Relaxed point defects in SiPt2 (I4/mmm)

Each is one defect in a periodic cell, named by the atoms that it adds and removes. Nearby atoms may have rearranged, and its site needn't be the most stable one. Unless it was free, the lattice is the bulk crystal's, which may come from another functional.

One interstitial B atom (BPt32Si16), relaxed in r2SCAN with the lattice free:
49
Lattice="-7.8807 0.0312 6.0718 0.0312 -7.8807 6.0718 7.8807 -0.0312 6.0718" pbc="T T T"
Pt -0.03 -1.932 1.641
Si -1.977 -1.93 3.114
Si 1.985 -1.922 3.109
Pt 0.017 -5.908 4.636
Pt -1.983 -3.915 4.614
Pt 2 -3.925 4.636
Pt 3.957 -1.959 4.55
Pt 0.008 -1.924 4.614
Pt -5.913 0.015 4.568
Si -0.001 -3.906 6.068
Pt 0.017 -5.908 7.499
Pt -1.983 -3.915 7.521
Pt 2 -3.925 7.499
Pt 0.008 -1.924 7.521
Pt 3.957 -1.959 7.585
Pt -3.95 -1.935 7.585
Pt -5.913 0.015 7.567
Pt 5.905 -3.908 7.713
Pt -5.854 -3.909 7.837
Si -1.986 -5.893 9.026
Si 2.035 -5.943 8.997
Si -1.977 -1.93 9.021
Si 1.985 -1.922 9.026
Si -5.845 -5.912 9.21
Si 5.895 -5.924 9.18
Pt 0.033 -5.934 10.37
Pt 2.027 -3.94 10.37
Pt -1.976 -3.877 10.494
Pt -0.03 -1.932 10.494
Pt 2.011 -7.862 10.633
Pt 5.932 -7.896 10.622
Pt -1.941 -7.838 10.622
Pt -3.891 -5.876 10.64
Pt 3.954 -5.919 10.633
Pt 3.931 -1.967 10.622
Si -3.899 -7.858 12.139
Si 3.973 -7.88 12.139
Si 0.031 -7.72 12.139
Si 0.557 -4.465 12.139
Si -3.846 -3.892 12.139
Si 3.812 -3.938 12.139
B -0.808 -3.1 12.139
Si -0.016 -0.062 12.139
Pt 2.011 -7.862 13.646
Pt -3.891 -5.876 13.639
Pt 3.954 -5.919 13.646
Pt 5.932 -7.896 13.657
Pt -1.941 -7.838 13.657
Pt 0.033 -5.934 13.909
